Relaxed point defects in Sc5SbTe5 (C2/m)

Each is one defect in a periodic cell, named by the atoms that it adds and removes. Nearby atoms may have rearranged, and its site needn't be the most stable one. Unless it was free, the lattice is the bulk crystal's, which may come from another functional.

One Sc vacancy (Sb6Sc29Te30), relaxed in r2SCAN+rVV10:
65
Lattice="13.0115 0 0.0117 9.0991 8.7788 -7.7973 -9.0991 8.7788 7.7973" pbc="T T T"
Sc 9.117 8.779 -7.77
Sb 15.602 8.779 -7.786
Te 19.493 8.779 -6.46
Sc 13.037 8.779 -6.409
Te 16.889 5.846 -5.165
Sc 10.365 5.893 -5.174
Te 10.397 8.779 -5.168
Sc 16.817 8.779 -5.166
Sc 10.365 11.664 -5.174
Te 16.889 11.711 -5.165
Te 7.795 5.844 -3.896
Te 14.3 8.779 -3.887
Te 7.795 11.713 -3.896
Sc 11.749 2.964 -2.579
Sc 5.248 5.855 -2.583
Te 11.713 5.867 -2.609
Te 5.22 8.779 -2.612
Sc 5.248 11.703 -2.583
Te 11.713 11.69 -2.609
Sc 11.749 14.593 -2.579
Sc 2.52 8.779 -1.356
Sc 2.566 2.925 -1.314
Te 9.106 2.932 -1.308
Te 2.612 5.848 -1.317
Sc 9.098 5.894 -1.323
Te 9.136 8.779 -1.301
Te 2.612 11.71 -1.317
Sc 9.098 11.664 -1.323
Sc 2.566 14.633 -1.314
Te 9.106 14.626 -1.308
Sb 0.005 2.936 0.009
Sc 6.502 2.924 0.01
Sb 6.514 5.85 0.003
Sc 12.993 5.885 -0.021
Sc 6.548 8.779 -0.003
Sb 12.98 8.779 -0.046
Sb 6.514 11.707 0.003
Sc 12.993 11.673 -0.021
Sb 0.005 14.622 0.009
Sc 6.502 14.633 0.01
Te 3.899 2.932 1.324
Sc 10.448 2.924 1.326
Te 10.402 5.85 1.336
Sc 3.94 5.856 1.323
Te 3.896 8.779 1.293
Sc 10.46 8.779 1.297
Sc 3.94 11.701 1.323
Te 10.402 11.708 1.336
Te 3.899 14.625 1.324
Sc 10.448 14.634 1.326
Te 1.281 5.845 2.612
Sc 7.76 5.857 2.598
Sc 1.257 8.779 2.566
Te 7.797 8.779 2.64
Te 1.281 11.713 2.612
Sc 7.76 11.701 2.598
Te 5.21 5.856 3.907
Te -1.294 8.779 3.901
Te 5.21 11.702 3.907
Te -3.873 5.853 5.179
Sc -3.848 8.779 5.215
Te 2.624 8.779 5.186
Te -3.873 11.705 5.179
Te -6.473 8.779 6.498
Sc -0.019 8.779 6.491
